Relaxed structures: Na(110) on Ta2C(01−12) (anti-CdI2 structure)

The metal film is strained to fit the substrate, and the learned potential PET-MAD placed it. DFT then relaxed the substrate's upper half and the film's two nearest planes, with the rest of the film rigid.

The strained film alone (28 Na atoms), relaxed in r2SCAN+rVV10:
28
Lattice="-6.2056 0 0 -3.1028 -14.5896 0 0 0 29.9972" pbc="T T F"
Na -6.195 -12.961 15.423
Na -6.196 -8.73 15.544
Na -3.094 -6.629 15.523
Na -3.091 -10.768 15.602
Na -6.197 -4.565 15.613
Na -3.099 -2.443 15.561
Na -6.195 -0.357 15.575
Na -6.046 -10.825 18.428
Na -2.932 -12.874 18.511
Na -2.944 -8.691 18.502
Na -6.045 -6.643 18.499
Na -2.942 -4.542 18.479
Na -6.043 -2.434 18.513
Na -2.938 -0.343 18.47
Na -6.057 -12.861 21.523
Na -2.954 -10.777 21.523
Na -6.057 -8.693 21.523
Na -2.954 -6.609 21.523
Na -6.057 -4.524 21.523
Na -2.954 -2.44 21.523
Na -6.057 -0.356 21.523
Na -2.954 -12.861 24.5
Na -6.057 -10.777 24.5
Na -2.954 -8.693 24.5
Na -6.057 -6.609 24.5
Na -2.954 -4.524 24.5
Na -6.057 -2.44 24.5
Na -2.954 -0.356 24.5

The substrate's slab alone (20 C and 40 Ta atoms), relaxed in r2SCAN+rVV10:
60
Lattice="-6.2056 0 0 -3.1028 -14.5896 0 0 0 29.9972" pbc="T T F"
Ta -7.756 -9.167 5.5
Ta -4.653 -9.167 5.5
Ta -4.653 -1.873 5.5
Ta -1.55 -1.873 5.5
C -6.204 -10.661 5.597
C -3.102 -10.661 5.597
C -6.204 -3.366 5.597
C -3.102 -3.366 5.597
Ta -7.756 -12.096 6.101
Ta -4.653 -12.096 6.101
Ta -4.653 -4.801 6.101
Ta -1.55 -4.801 6.101
Ta -6.205 -14.427 7.157
Ta -3.102 -14.427 7.157
Ta -6.205 -7.133 7.157
Ta -3.102 -7.133 7.157
C -7.756 -8.644 7.527
C -4.653 -8.644 7.527
C -4.653 -1.349 7.527
C -1.551 -1.349 7.527
Ta -6.205 -10.141 7.847
Ta -3.102 -10.141 7.847
Ta -6.205 -2.846 7.847
Ta -3.102 -2.846 7.847
Ta -7.757 -12.459 8.99
Ta -4.654 -12.459 8.99
Ta -4.654 -5.164 8.99
Ta -1.551 -5.164 8.99
C -6.206 -13.966 9.308
C -3.103 -13.966 9.308
C -6.206 -6.671 9.308
C -3.103 -6.671 9.308
Ta -7.757 -8.178 9.625
Ta -4.654 -8.178 9.625
Ta -4.654 -0.883 9.625
Ta -1.551 -0.883 9.625
Ta -6.205 -10.495 10.77
Ta -3.102 -10.495 10.77
Ta -6.205 -3.2 10.77
Ta -3.102 -3.2 10.77
C -7.756 -11.992 11.089
C -4.654 -11.992 11.089
C -4.654 -4.697 11.089
C -1.551 -4.697 11.089
Ta -6.205 -13.504 11.457
Ta -3.102 -13.504 11.457
Ta -6.205 -6.209 11.457
Ta -3.102 -6.209 11.457
Ta -7.755 -8.541 12.517
Ta -4.652 -8.541 12.517
Ta -4.652 -1.246 12.517
Ta -1.55 -1.246 12.517
C -6.204 -9.974 13.02
C -3.101 -9.974 13.02
C -6.204 -2.679 13.02
C -3.101 -2.679 13.02
Ta -7.756 -11.469 13.115
Ta -4.653 -11.469 13.115
Ta -4.653 -4.175 13.115
Ta -1.55 -4.175 13.115

The strained film alone (28 Na atoms), relaxed in r2SCAN+rVV10:
28
Lattice="-6.2056 0 0 -3.1028 -14.5896 0 0 0 29.9972" pbc="T T F"
Na -6.028 -12.727 15.283
Na -2.925 -10.643 15.283
Na -6.028 -8.559 15.283
Na -2.925 -6.475 15.283
Na -6.028 -4.39 15.283
Na -2.925 -2.306 15.283
Na -6.028 -0.222 15.283
Na -2.925 -12.727 18.259
Na -6.028 -10.643 18.259
Na -2.925 -8.559 18.259
Na -6.028 -6.475 18.259
Na -2.925 -4.39 18.259
Na -6.028 -2.306 18.259
Na -2.925 -0.222 18.259
Na -6.028 -12.727 21.236
Na -2.925 -10.643 21.236
Na -6.028 -8.559 21.236
Na -2.925 -6.475 21.236
Na -6.028 -4.39 21.236
Na -2.925 -2.306 21.236
Na -6.028 -0.222 21.236
Na -2.925 -12.727 24.212
Na -6.028 -10.643 24.212
Na -2.925 -8.559 24.212
Na -6.028 -6.475 24.212
Na -2.925 -4.39 24.212
Na -6.028 -2.306 24.212
Na -2.925 -0.222 24.212
